Relaxed point defects in Cd2SnSiAs4 (I-4)

Each is one defect in a periodic cell, named by the atoms that it adds and removes. Nearby atoms may have rearranged, and its site needn't be the most stable one. Unless it was free, the lattice is the bulk crystal's, which may come from another functional.

One interstitial As atom (As25Cd12Si6Sn6, charge -2, atomic moments summing to 0.5 μB), relaxed in r2SCAN+rVV10:
49
Lattice="3.0002 -9.0007 -5.7235 3.0002 9.0007 -5.7235 9.0007 -3.0002 5.7235" pbc="T T T"
Si 9.107 -0.041 -8.516
Cd 6.399 -2.822 -8.242
As 4.47 1.579 -6.956
As 8.008 -1.328 -6.871
Sn 5.608 -5.851 -5.888
Sn 6.093 -0.002 -5.674
Cd 8.997 2.958 -5.678
Sn 6.013 5.951 -5.728
Cd 9.229 -3.33 -5.482
As 4.637 -1.646 -4.253
As 4.759 -7.721 -4.159
As 7.256 -4.488 -4.244
As 10.786 -1.687 -4.162
As 7.361 1.635 -4.116
As 4.587 4.476 -4.121
As 12.005 -5.667 -3.963
As 13.788 -4.088 -3.75
Cd 9.09 -0.062 -2.959
Cd 3.043 0.062 -2.962
Cd 3.115 -6.105 -2.855
Si 6.02 -3.032 -2.918
Si 5.937 3.025 -2.866
Cd 9.019 -5.839 -2.829
Cd 9.054 5.905 -2.795
Si 12.214 -2.789 -2.653
As 13.044 -7.189 -2.251
As 10.837 1.534 -1.737
As 1.492 -1.64 -1.597
As 7.368 -1.619 -1.608
As 7.459 -7.59 -1.488
As 4.663 -4.39 -1.524
As 10.636 -4.192 -1.509
As 4.466 1.767 -1.542
As 7.442 4.208 -1.53
As 10.649 -10.472 -1.399
Sn 8.562 2.066 -0.443
Cd 5.694 -0.132 -0.276
Cd 12.023 -5.989 -0.151
Sn 9.037 -9.009 0.018
Sn 8.95 -2.944 0.004
Cd 0.133 -0.084 0.001
Cd 11.893 0.141 0.181
As 10.558 -7.436 1.449
As 7.704 -4.661 1.52
As 4.395 -1.497 1.563
As 10.236 -1.337 1.556
As 7.009 0.992 1.681
Si 9.175 -6.043 2.754
Si 8.73 -0.05 2.81

One interstitial Si atom (As24Cd12Si7Sn6, charge +4), relaxed in r2SCAN+rVV10:
49
Lattice="3.0002 -9.0007 -5.7235 3.0002 9.0007 -5.7235 9.0007 -3.0002 5.7235" pbc="T T T"
Cd 5.997 -2.989 -8.614
Si 8.802 -0.023 -8.646
Cd 5.943 2.937 -8.628
As 4.452 -4.579 -7.187
As 7.534 -1.366 -7.243
As 4.355 1.405 -7.231
Sn 6.035 -6.006 -5.727
Cd 3.086 -2.992 -5.652
Cd 8.961 -2.921 -5.729
Sn 5.954 0.027 -5.734
Cd 3.034 3.074 -5.704
Sn 11.959 -0.014 -5.499
As 4.536 -7.621 -4.321
As 7.409 1.616 -4.268
As 7.357 -4.348 -4.23
As 4.677 4.434 -4.182
As 13.249 -4.447 -4.143
As 4.653 -1.567 -4.148
As 10.545 -1.648 -4.108
Si 9 -9.078 -3.034
Si 6.018 -2.978 -2.885
Cd 3.013 0.022 -2.855
Si 6.035 2.981 -2.929
Cd 8.979 5.7 -2.868
Cd 9.035 -5.689 -2.8
Si 11.975 -2.976 -2.81
Cd 8.932 0.033 -2.842
Si 12.007 2.976 -2.83
As 7.49 -7.788 -1.711
As 4.67 -4.463 -1.667
As 10.515 -10.275 -1.587
As 1.425 -1.64 -1.553
As 4.628 1.662 -1.561
As 7.419 -1.672 -1.501
As 10.599 1.605 -1.536
As 7.266 4.355 -1.477
As 10.705 -4.326 -1.39
Sn 3.032 -3.157 -0.159
Cd 5.995 -0.002 -0.167
Sn 8.98 3.032 -0.105
Cd 6.014 -5.872 0.043
Sn 9.083 -2.921 0.042
Cd 11.959 5.749 0.058
As 10.392 -7.334 1.544
As 7.748 -4.619 1.489
As 4.301 -1.436 1.597
As 10.435 -1.316 1.566
As 7.641 1.44 1.702
Si 9.138 0.046 2.925

One interstitial Si atom (As24Cd12Si7Sn6, charge +3, atomic moments summing to 0.5 μB), relaxed in r2SCAN+rVV10:
49
Lattice="3.0002 -9.0007 -5.7235 3.0002 9.0007 -5.7235 9.0007 -3.0002 5.7235" pbc="T T T"
Cd 5.997 -2.995 -8.6
Si 8.848 -0.012 -8.64
Cd 5.982 2.946 -8.606
As 7.561 -1.368 -7.251
As 4.426 -4.603 -7.217
As 4.369 1.391 -7.241
Sn 6.024 -6.005 -5.74
Cd 3.059 -3.008 -5.68
Cd 8.976 -2.945 -5.737
Sn 5.971 0.018 -5.737
Cd 3.034 3.049 -5.726
Sn 11.958 -0.009 -5.493
As 4.563 -7.621 -4.297
As 7.352 -4.355 -4.233
As 4.648 -1.589 -4.177
As 7.393 1.618 -4.246
As 4.652 4.412 -4.185
As 13.288 -4.419 -4.149
As 10.546 -1.652 -4.1
Si 8.985 -9.03 -2.944
Si 6.007 -2.989 -2.887
Cd 3.019 0.009 -2.874
Si 6.023 2.99 -2.915
Cd 9.011 5.773 -2.869
Cd 9.014 -5.761 -2.823
Si 11.98 -2.989 -2.815
Cd 8.943 0.04 -2.837
Si 12.012 2.984 -2.836
As 7.419 -7.716 -1.603
As 4.65 -4.421 -1.609
As 4.619 1.66 -1.569
As 10.553 -10.3 -1.542
As 7.411 -1.668 -1.527
As 1.412 -1.622 -1.545
As 10.608 1.617 -1.532
As 7.305 4.365 -1.498
As 10.679 -4.35 -1.426
Cd 5.999 0 -0.166
Sn 3.004 -3.107 -0.104
Sn 8.997 3.04 -0.075
Cd 6.004 -5.912 0.032
Sn 9.056 -2.947 0.019
Cd 11.957 5.825 0.038
As 7.725 -4.629 1.49
As 10.429 -1.347 1.537
As 10.406 -7.347 1.568
As 4.345 -1.395 1.564
As 7.632 1.393 1.624
Si 9.113 0.014 2.881

One interstitial Sn atom (As24Cd12Si6Sn7, charge +4), loosely relaxed in r2SCAN+rVV10:
49
Lattice="3.0002 -9.0007 -5.7235 3.0002 9.0007 -5.7235 9.0007 -3.0002 5.7235" pbc="T T T"
Cd 6.039 -2.931 -8.522
As 4.433 -4.615 -7.273
As 7.64 -1.305 -7.227
As 4.396 1.429 -7.2
Cd 3.074 -8.951 -5.684
Sn 5.998 -5.988 -5.737
Cd 3.013 -3.054 -5.748
Cd 9.015 -2.908 -5.734
Sn 6.019 0.03 -5.736
Cd 3.236 2.968 -5.502
As 7.383 -4.332 -4.288
As 4.627 -1.612 -4.283
As 4.676 -7.577 -4.179
As 10.665 -1.602 -4.184
As 7.358 1.684 -4.227
As 13.464 -4.229 -4.062
As 4.722 4.499 -4.093
Cd 9.073 0.121 -3.145
Si 5.947 -3.033 -3.011
Si 6.005 -8.991 -2.871
Cd 3.038 -6.007 -2.849
Cd 8.852 -5.913 -2.847
Si 12.005 -2.922 -2.791
Cd 3.14 -0.086 -2.8
Si 6.074 3.059 -2.833
As 7.443 -7.674 -1.556
As 10.669 -4.448 -1.592
As 4.616 1.7 -1.577
As 10.623 -10.401 -1.475
As 4.677 -4.34 -1.545
As 1.354 -1.614 -1.534
As 7.401 4.458 -1.498
As 7.225 -1.795 -1.333
As 10.798 1.787 -1.263
Sn 9.004 -0.03 -0.295
Cd 6.028 -6.061 -0.103
Sn 3.032 -2.98 -0.05
Sn 9.032 -8.998 0.008
Sn 8.943 -3.336 0.004
Cd 5.763 0.086 0.086
Sn 9.082 3.317 0.073
As 10.427 -7.418 1.523
As 10.257 -1.483 1.547
As 7.731 1.44 1.521
As 7.531 -4.759 1.606
As 4.344 -1.426 1.579
Si 9.083 -6.026 2.794
Cd 6.044 -2.968 2.863
Si 8.995 -0.012 2.994

One interstitial Sn atom (As24Cd12Si6Sn7, charge +2), loosely relaxed in r2SCAN+rVV10:
49
Lattice="3.0002 -9.0007 -5.7235 3.0002 9.0007 -5.7235 9.0007 -3.0002 5.7235" pbc="T T T"
Cd 6.222 -2.774 -8.268
As 4.603 1.22 -7.448
As 4.312 -4.679 -7.147
As 7.835 -1.246 -7.053
Cd 3.203 2.725 -6.017
Sn 6.026 -6.035 -5.706
Cd 2.972 -2.95 -5.668
Sn 6.046 0.004 -5.668
Sn 11.952 -0.02 -5.719
Cd 3.005 8.935 -5.677
Cd 9.035 -3.058 -5.566
As 4.598 4.37 -4.256
As 4.624 -7.629 -4.21
As 13.328 -4.455 -4.2
As 7.333 -4.406 -4.151
As 4.643 -1.607 -4.189
As 7.364 1.672 -4.185
As 10.644 -1.612 -4.126
Cd 3.072 -5.905 -2.955
Si 6.035 -8.955 -2.882
Si 11.994 -3.046 -2.869
Cd 8.954 -0.001 -2.858
Si 5.937 2.984 -2.89
Cd 9.02 -5.971 -2.835
Si 5.981 -2.999 -2.848
Cd 3.036 -0.006 -2.837
As 7.235 4.513 -1.676
As 1.346 -1.611 -1.579
As 10.589 1.645 -1.565
As 10.528 -10.481 -1.456
As 7.418 -7.611 -1.543
As 4.606 -4.356 -1.505
As 10.626 -4.362 -1.506
As 7.367 -1.627 -1.529
As 4.627 1.625 -1.514
Sn 8.8 3.133 -0.177
Sn 2.958 -2.953 -0.064
Cd 6.003 -6.011 -0.035
Sn 8.975 -3.004 -0.035
Cd 6.008 -0.014 0.003
Sn 10.734 1.508 1.423
As 10.338 -7.395 1.495
As 7.618 -4.624 1.492
As 4.32 -1.363 1.484
As 10.353 -1.413 1.548
As 7.608 1.39 1.541
Cd 5.987 -2.971 2.733
Si 8.99 -6.002 2.807
Si 8.883 -0.109 2.962

One interstitial Sn atom (As24Cd12Si6Sn7, charge +3, atomic moments summing to 0.6 μB), relaxed in r2SCAN+rVV10:
49
Lattice="3.0002 -9.0007 -5.7235 3.0002 9.0007 -5.7235 9.0007 -3.0002 5.7235" pbc="T T T"
Cd 5.991 2.969 -8.56
Cd 6.03 -2.942 -8.527
As 4.453 -4.628 -7.239
As 7.643 -1.323 -7.232
As 4.366 1.393 -7.197
Cd 3.059 -8.969 -5.69
Sn 6.009 -6.023 -5.712
Cd 8.996 -2.944 -5.719
Sn 6.018 0.016 -5.735
Cd 3.158 3.022 -5.591
As 7.351 -4.345 -4.257
As 4.627 -1.627 -4.271
As 4.655 -7.596 -4.165
As 10.656 -1.61 -4.2
As 7.351 1.673 -4.223
As 13.446 -4.278 -4.102
As 4.684 4.476 -4.119
Cd 9.063 0.101 -3.096
Si 5.898 -3.075 -2.961
Si 6.01 -8.997 -2.873
Cd 8.834 -5.897 -2.794
Si 12 -2.951 -2.827
Cd 3.211 -0.058 -2.766
Si 6.053 3.053 -2.848
As 10.664 -4.433 -1.578
As 7.338 -1.724 -1.574
As 10.615 -10.385 -1.457
As 7.407 -7.664 -1.525
As 4.611 -4.396 -1.531
As 1.423 -1.563 -1.529
As 4.679 1.691 -1.513
As 10.74 1.772 -1.467
As 7.391 4.453 -1.515
Sn 9.021 -0.003 -0.183
Sn 9.018 -8.982 0.02
Cd 12.012 -6.051 -0.027
Cd 6.024 -6.026 -0.047
Sn 8.954 -3.222 -0.045
Sn 3.026 -2.988 -0.033
Cd 5.895 -0.02 0.031
Sn 9.073 3.25 0.022
As 10.419 -7.396 1.53
As 7.583 -4.679 1.574
As 10.321 -1.491 1.637
As 4.364 -1.412 1.559
As 7.681 1.478 1.621
Si 9.13 -5.933 2.797
Cd 6.038 -2.962 2.872
Si 9.002 -0.003 3.016

Cd in place of one As atom (As23Cd13Si6Sn6, charge -1), relaxed in r2SCAN+rVV10:
48
Lattice="3.0002 -9.0007 -5.7235 3.0002 9.0007 -5.7235 9.0007 -3.0002 5.7235" pbc="T T T"
Cd 5.916 -3.033 -8.653
Si 9.005 -0.072 -8.61
Cd 5.992 3.035 -8.397
As 7.562 -1.44 -7.363
As 4.317 -4.62 -7.239
As 4.314 1.3 -7.249
Sn 5.992 -0.061 -5.782
Cd 3.03 3.006 -5.738
Sn 6.044 5.92 -5.698
Sn 5.844 -6.007 -5.631
Cd 8.836 -2.905 -5.648
Cd 9.298 2.587 -5.477
As 10.669 -1.643 -4.284
As 7.287 -4.399 -4.169
As 13.347 -4.371 -4.227
As 4.585 -1.711 -4.228
As 4.602 4.388 -4.169
As 4.555 -7.638 -4.068
Cd 7.186 1.632 -4.072
Cd 9.352 0.261 -3.141
Cd 9.021 -5.981 -2.948
Si 11.974 -3.002 -2.907
Cd 3.088 0.02 -2.905
Cd 8.964 5.965 -2.855
Si 5.946 -3.036 -2.815
Si 5.892 3.107 -2.639
As 7.433 -1.476 -1.77
As 10.698 -10.447 -1.575
As 7.503 -7.723 -1.64
As 10.565 -4.339 -1.562
As 1.51 -1.633 -1.531
As 10.702 1.761 -1.474
As 4.492 1.709 -1.401
As 7.303 4.507 -1.375
As 4.779 -4.512 -1.3
Sn 9.097 -9.063 -0.062
Sn 8.965 -2.867 -0.112
Cd 6.011 -0.012 -0.097
Cd 11.89 -6.007 -0.011
Cd 0.079 -0.051 0.006
Sn 8.963 3.043 -0.014
As 7.675 -4.548 1.481
As 4.398 -1.394 1.475
As 10.398 -1.379 1.499
As 7.637 1.356 1.476
As 10.366 -7.417 1.572
Si 9.06 -5.915 2.848
Si 9.018 -0.013 2.822

Cd in place of one As atom (As23Cd13Si6Sn6, charge -3), relaxed in r2SCAN+rVV10:
48
Lattice="3.0002 -9.0007 -5.7235 3.0002 9.0007 -5.7235 9.0007 -3.0002 5.7235" pbc="T T T"
Cd 5.862 -3.016 -8.568
Si 9.038 -0.088 -8.631
Cd 5.984 3.005 -8.419
As 7.581 -1.416 -7.357
As 4.372 1.248 -7.262
As 4.244 -4.606 -7.198
Sn 5.859 -5.993 -5.666
Sn 6.176 0.088 -5.728
Cd 3.143 2.942 -5.695
Sn 6.043 5.925 -5.691
Cd 8.828 -2.918 -5.648
Cd 9.13 2.784 -5.62
As 13.374 -4.397 -4.26
As 10.687 -1.694 -4.281
As 4.607 -1.572 -4.327
As 7.242 -4.356 -4.157
As 4.585 -7.655 -4.1
As 4.571 4.475 -4.118
Cd 7.407 1.657 -3.953
Cd 9.223 0.015 -3.019
Cd 8.971 -5.969 -2.941
Si 12.002 -3.035 -2.929
Si 5.878 -2.93 -2.881
Cd 3.067 0.043 -2.921
Cd 8.988 5.912 -2.869
Si 12.029 2.961 -2.793
Si 5.946 3.145 -2.747
As 7.414 -1.51 -1.707
As 10.672 -10.435 -1.574
As 7.455 -7.701 -1.61
As 10.545 -4.328 -1.602
As 1.505 -1.664 -1.543
As 4.522 1.765 -1.475
As 4.74 -4.442 -1.407
As 10.699 1.588 -1.43
As 7.313 4.496 -1.369
Cd 6.014 0.058 -0.14
Sn 9.059 -9.05 -0.04
Cd 11.856 -5.91 0.023
Sn 8.894 -2.962 -0.038
Cd 0.092 -0.049 -0.029
Sn 8.992 2.992 -0.043
As 4.451 -1.396 1.455
As 10.381 -1.375 1.482
As 7.629 1.376 1.497
As 10.378 -7.427 1.568
As 7.699 -4.682 1.56
Si 9.012 -0.019 2.817

Cd in place of one As atom (As23Cd13Si6Sn6, charge -2, atomic moments summing to 0.5 μB), relaxed in r2SCAN+rVV10:
48
Lattice="3.0002 -9.0007 -5.7235 3.0002 9.0007 -5.7235 9.0007 -3.0002 5.7235" pbc="T T T"
Cd 5.896 -3.024 -8.611
Si 9.015 -0.086 -8.62
Cd 5.981 3.014 -8.411
As 7.566 -1.424 -7.352
As 4.286 -4.613 -7.219
As 4.34 1.275 -7.249
Cd 8.838 -2.911 -5.651
Sn 6.082 0.022 -5.742
Cd 3.081 2.983 -5.722
Sn 6.039 5.918 -5.697
Sn 5.853 -6.002 -5.647
Cd 9.217 2.709 -5.589
As 10.679 -1.666 -4.279
As 4.6 -1.645 -4.274
As 7.267 -4.378 -4.165
As 13.359 -4.386 -4.238
As 4.569 -7.648 -4.085
As 4.584 4.43 -4.143
Cd 7.332 1.657 -4.024
Cd 9.273 0.113 -3.044
Cd 9.003 -5.972 -2.946
Si 11.989 -3.017 -2.915
Cd 3.078 0.028 -2.912
Cd 8.97 5.936 -2.864
Si 5.915 -2.985 -2.845
Si 5.919 3.114 -2.701
As 7.425 -1.496 -1.723
As 10.678 -10.442 -1.573
As 7.484 -7.719 -1.637
As 10.558 -4.333 -1.574
As 1.504 -1.649 -1.539
As 10.697 1.681 -1.461
As 4.754 -4.478 -1.363
As 4.507 1.734 -1.438
As 7.304 4.498 -1.377
Sn 8.937 -2.911 -0.065
Cd 6.006 0.023 -0.111
Sn 9.073 -9.054 -0.05
Cd 11.88 -5.962 0.006
Cd 0.081 -0.051 -0.013
Sn 8.977 3.022 -0.03
As 7.688 -4.609 1.517
As 4.418 -1.399 1.462
As 10.392 -1.371 1.496
As 7.636 1.368 1.485
As 10.372 -7.423 1.567
Si 9.012 -0.015 2.825
Si 9.045 -5.974 2.88

Cd in place of one Si atom (As24Cd13Si5Sn6, charge -2), relaxed in r2SCAN+rVV10:
48
Lattice="3.0002 -9.0007 -5.7235 3.0002 9.0007 -5.7235 9.0007 -3.0002 5.7235" pbc="T T T"
Cd 6.015 -0.01 -11.419
Cd 6.061 -3.054 -8.626
Si 9.003 -0.06 -8.58
Cd 5.932 3.016 -8.484
As 7.667 -1.464 -7.255
As 4.419 -4.635 -7.226
As 4.369 1.326 -7.172
Sn 6.088 -0.054 -5.764
Sn 5.941 -6.094 -5.665
Cd 3.022 -2.985 -5.727
Cd 9.067 -2.971 -5.608
As 7.483 1.514 -4.352
As 4.527 4.442 -4.378
As 7.323 -4.391 -4.208
As 4.644 -1.589 -4.202
As 4.566 -7.636 -4.072
As 13.43 -4.387 -4.11
As 10.704 -1.573 -4.12
Cd 9.045 -5.985 -2.952
Si 5.97 -3.011 -2.869
Cd 2.99 0.038 -2.873
Cd 8.938 -0.039 -2.921
Si 12.041 -3.005 -2.844
Cd 6.012 2.995 -2.84
Cd 9.057 5.981 -2.778
As 7.455 -7.664 -1.615
As 1.327 -1.579 -1.623
As 10.521 1.668 -1.627
As 10.677 -10.348 -1.523
As 10.615 -4.362 -1.54
As 4.59 -4.336 -1.503
As 7.346 -1.629 -1.518
As 4.493 1.51 -1.374
As 7.501 4.49 -1.36
Cd 6.035 -6.06 -0.103
Sn 2.896 -2.954 -0.054
Cd 11.922 0.082 -0.116
Sn 9.024 -9 -0.016
Sn 8.994 -2.978 -0.018
Sn 9.066 3.071 0.024
Cd 5.938 -0.05 0.086
As 10.37 -7.366 1.522
As 7.603 -4.613 1.461
As 10.378 -1.343 1.487
As 7.686 1.379 1.482
As 4.337 -1.482 1.569
Si 8.952 -5.991 2.813
Si 9.034 0.029 2.855

Cd in place of one Si atom (As24Cd13Si5Sn6, charge -1, atomic moments summing to 0.6 μB), relaxed in r2SCAN+rVV10:
48
Lattice="3.0002 -9.0007 -5.7235 3.0002 9.0007 -5.7235 9.0007 -3.0002 5.7235" pbc="T T T"
Cd 6.014 -0.01 -11.419
Cd 6.076 -3.07 -8.603
Si 8.996 -0.058 -8.572
Cd 5.936 3.02 -8.501
As 4.427 -4.636 -7.22
As 7.666 -1.463 -7.24
As 4.369 1.335 -7.194
Sn 6.067 -0.049 -5.762
Cd 3.026 -2.982 -5.728
Sn 5.935 -6.094 -5.644
Cd 9.056 -2.993 -5.615
As 7.469 1.562 -4.374
As 4.521 4.423 -4.425
As 7.332 -4.401 -4.201
As 4.642 -1.588 -4.199
As 4.56 -7.643 -4.07
As 13.445 -4.388 -4.102
As 10.69 -1.586 -4.135
Cd 9.045 -5.995 -2.942
Si 5.983 -3.004 -2.876
Cd 2.983 0.023 -2.868
Cd 8.927 -0.023 -2.912
Si 12.033 -3.011 -2.838
Cd 5.999 3.016 -2.794
As 7.456 -7.67 -1.61
As 1.324 -1.584 -1.612
As 10.51 1.679 -1.621
As 10.679 -10.345 -1.515
As 10.614 -4.369 -1.539
As 4.599 -4.338 -1.526
As 7.349 -1.618 -1.522
As 4.473 1.515 -1.38
As 7.538 4.504 -1.378
Cd 6.05 -6.038 -0.124
Sn 2.926 -2.952 -0.066
Cd 11.889 0.034 -0.125
Sn 9.024 -9.003 -0.01
Sn 9 -2.981 -0.019
Cd 5.934 -0.05 0.075
Sn 9.065 3.07 0.058
As 10.374 -7.367 1.516
As 7.606 -4.612 1.46
As 10.37 -1.353 1.5
As 7.678 1.369 1.483
As 4.338 -1.473 1.57
Si 8.962 -5.994 2.813
Cd 6.082 -2.998 2.924
Si 9.034 0.031 2.869

Cd in place of one Sn atom (As24Cd13Si6Sn5, charge -2), relaxed in r2SCAN+rVV10:
48
Lattice="3.0002 -9.0007 -5.7235 3.0002 9.0007 -5.7235 9.0007 -3.0002 5.7235" pbc="T T T"
Cd 5.992 -0.002 -11.395
Cd 6.066 -2.978 -8.585
Si 9.019 -0.069 -8.614
Cd 5.939 2.967 -8.562
As 4.387 -4.615 -7.257
As 7.617 -1.324 -7.29
As 4.364 1.329 -7.258
Cd 8.922 -2.96 -5.778
Cd 3.041 2.96 -5.759
Sn 6.005 -6.008 -5.74
Cd 3.032 -2.972 -5.682
Cd 5.996 -0.009 -5.74
Sn 11.967 0.006 -5.73
Sn 6.019 5.964 -5.732
Cd 8.984 2.934 -5.637
As 4.659 -7.618 -4.183
As 7.349 -4.381 -4.198
As 13.338 -4.371 -4.156
As 4.667 -1.629 -4.187
As 10.568 -1.613 -4.232
As 7.334 1.583 -4.176
As 4.653 4.355 -4.197
Cd 8.997 -5.986 -2.858
Si 5.928 -3.037 -2.865
Si 11.967 -2.93 -2.871
Cd 3.031 -0.062 -2.874
Cd 8.992 0.048 -2.87
Si 6.071 2.996 -2.874
Cd 8.997 5.998 -2.854
Si 12.002 2.995 -2.849
As 7.39 -1.675 -1.563
As 4.625 1.649 -1.558
As 10.623 -10.363 -1.511
As 7.369 -7.635 -1.55
As 4.626 -4.45 -1.497
As 10.629 -4.362 -1.53
As 1.375 -1.635 -1.492
As 10.63 1.639 -1.493
As 7.372 4.396 -1.486
Cd 6.037 0.006 -0.071
Sn 9.003 -3.002 -0.007
Sn 9.007 3.025 0.001
As 10.353 -7.374 1.513
As 7.644 -4.62 1.538
As 4.422 -1.384 1.465
As 10.382 -1.389 1.538
As 7.637 1.383 1.519
Si 9.009 -0.002 2.858

Cd in place of one Sn atom (As24Cd13Si6Sn5, charge -1, atomic moments summing to 0.6 μB), relaxed in r2SCAN+rVV10:
48
Lattice="3.0002 -9.0007 -5.7235 3.0002 9.0007 -5.7235 9.0007 -3.0002 5.7235" pbc="T T T"
Cd 5.994 0.004 -11.41
Cd 6.031 -3.006 -8.613
Cd 5.97 2.98 -8.594
As 4.385 -4.615 -7.254
As 7.58 -1.32 -7.341
As 4.382 1.339 -7.3
Cd 8.907 -2.925 -5.771
Sn 6.013 -6 -5.743
Cd 3.027 -2.98 -5.68
Cd 6.003 -0.001 -5.699
Sn 11.975 0.005 -5.733
Cd 3.038 2.939 -5.734
Sn 6.023 5.969 -5.723
Cd 8.994 2.941 -5.65
As 4.661 -7.614 -4.203
As 7.359 -4.368 -4.205
As 13.344 -4.372 -4.177
As 4.66 -1.632 -4.193
As 10.573 -1.597 -4.221
As 7.338 1.616 -4.176
As 4.663 4.343 -4.201
Si 6.023 -9.052 -2.905
Cd 8.993 -5.989 -2.867
Si 5.941 -3.032 -2.86
Si 11.962 -2.964 -2.876
Cd 3.032 -0.071 -2.863
Cd 8.979 0.042 -2.862
Si 6.061 3.002 -2.839
Si 12.005 2.987 -2.83
As 7.37 -7.633 -1.55
As 7.392 -1.674 -1.553
As 10.624 -10.364 -1.516
As 4.626 -4.44 -1.502
As 10.62 -4.373 -1.528
As 1.378 -1.642 -1.483
As 4.623 1.643 -1.549
As 10.619 1.622 -1.491
As 7.375 4.421 -1.479
Cd 6.034 0.002 -0.063
Sn 9.009 -3.006 0.006
Sn 8.992 3.018 0.014
As 10.349 -7.373 1.515
As 7.648 -4.632 1.539
As 4.425 -1.392 1.477
As 7.63 1.375 1.524
As 10.385 -1.4 1.551
Cd 6.013 -3.004 2.865
Si 9.009 -0.001 2.862

Si in place of one Cd atom (As24Cd11Si7Sn6, charge +2), relaxed in r2SCAN+rVV10:
48
Lattice="3.0002 -9.0007 -5.7235 3.0002 9.0007 -5.7235 9.0007 -3.0002 5.7235" pbc="T T T"
Cd 6.054 -2.992 -8.591
Si 8.949 -0.079 -8.601
Cd 5.944 3.013 -8.615
As 4.378 -4.608 -7.28
As 7.606 -1.399 -7.194
As 4.401 1.387 -7.242
Sn 5.982 -6.006 -5.803
Cd 8.966 -3.077 -5.683
Si 14.995 -3.001 -5.722
Sn 5.98 -0.002 -5.707
Sn 11.953 0.01 -5.676
Cd 3.02 3.017 -5.729
Sn 6.006 6.012 -5.672
As 4.504 -7.705 -4.311
As 13.5 -4.304 -4.307
As 7.293 -4.446 -4.169
As 4.592 -1.616 -4.183
As 10.6 -1.636 -4.196
As 7.37 1.615 -4.207
As 4.639 4.373 -4.185
Cd 9.004 -5.998 -2.869
Si 5.959 -3.006 -2.871
Si 12.055 -2.939 -2.905
Cd 8.962 -0.012 -2.866
Si 6.013 2.982 -2.867
Si 11.92 3.057 -2.861
Cd 3.01 0.037 -2.849
Cd 9.012 5.952 -2.831
As 7.36 -7.647 -1.584
As 4.557 -4.363 -1.552
As 10.688 -4.382 -1.614
As 10.625 1.604 -1.557
As 7.369 -1.658 -1.534
As 4.649 1.611 -1.512
As 7.379 4.346 -1.5
As 10.707 -10.473 -1.403
As 1.289 -1.5 -1.417
Sn 9.052 -3.008 -0.076
Cd 5.981 -6.004 -0.027
Cd 11.996 -5.991 -0.012
Cd 6.061 0.009 0.019
Sn 9.033 2.962 -0.04
As 10.344 -7.315 1.541
As 7.625 -4.58 1.463
As 10.404 -1.407 1.486
As 4.411 -1.378 1.556
As 7.68 1.373 1.587
Si 9.077 -0.058 2.861

Sn in place of one Cd atom (As24Cd11Si6Sn7, charge +2), relaxed in r2SCAN+rVV10:
48
Lattice="3.0002 -9.0007 -5.7235 3.0002 9.0007 -5.7235 9.0007 -3.0002 5.7235" pbc="T T T"
Sn 5.999 -0.002 -11.438
Cd 6.067 -3.033 -8.559
Si 8.991 -0.062 -8.577
Cd 5.932 3.045 -8.563
As 4.375 -4.62 -7.255
As 7.613 -1.385 -7.216
As 4.393 1.369 -7.244
Sn 6.023 -5.983 -5.788
Cd 8.979 -3.042 -5.699
Sn 5.993 -0.003 -5.715
Sn 11.945 0.023 -5.684
Cd 3.011 3.001 -5.73
Cd 8.987 2.99 -5.736
Sn 6.029 5.98 -5.685
As 4.62 -7.587 -4.183
As 7.333 -4.41 -4.177
As 13.379 -4.424 -4.191
As 4.615 -1.621 -4.197
As 10.609 -1.63 -4.196
As 7.372 1.612 -4.205
As 4.638 4.362 -4.2
Cd 9.004 -5.99 -2.866
Si 5.978 -3.001 -2.871
Si 12.009 -2.957 -2.871
Cd 8.97 -0.012 -2.865
Cd 3.04 0.051 -2.889
Si 6.01 2.981 -2.875
Si 11.933 3.01 -2.886
Cd 8.976 5.938 -2.877
As 7.372 -7.633 -1.561
As 10.649 -4.376 -1.57
As 10.595 -10.373 -1.529
As 4.599 -4.369 -1.539
As 1.4 -1.617 -1.538
As 7.371 -1.645 -1.532
As 4.649 1.616 -1.518
As 10.622 1.603 -1.547
As 7.364 4.356 -1.513
Sn 9.021 -3.003 -0.052
Sn 8.987 2.948 -0.054
Cd 12 -5.985 -0.008
Cd 6.041 0 0.009
As 10.35 -7.339 1.52
As 7.627 -4.598 1.482
As 4.393 -1.377 1.534
As 10.384 -1.4 1.498
As 7.648 1.378 1.562
Si 9.059 -0.015 2.836
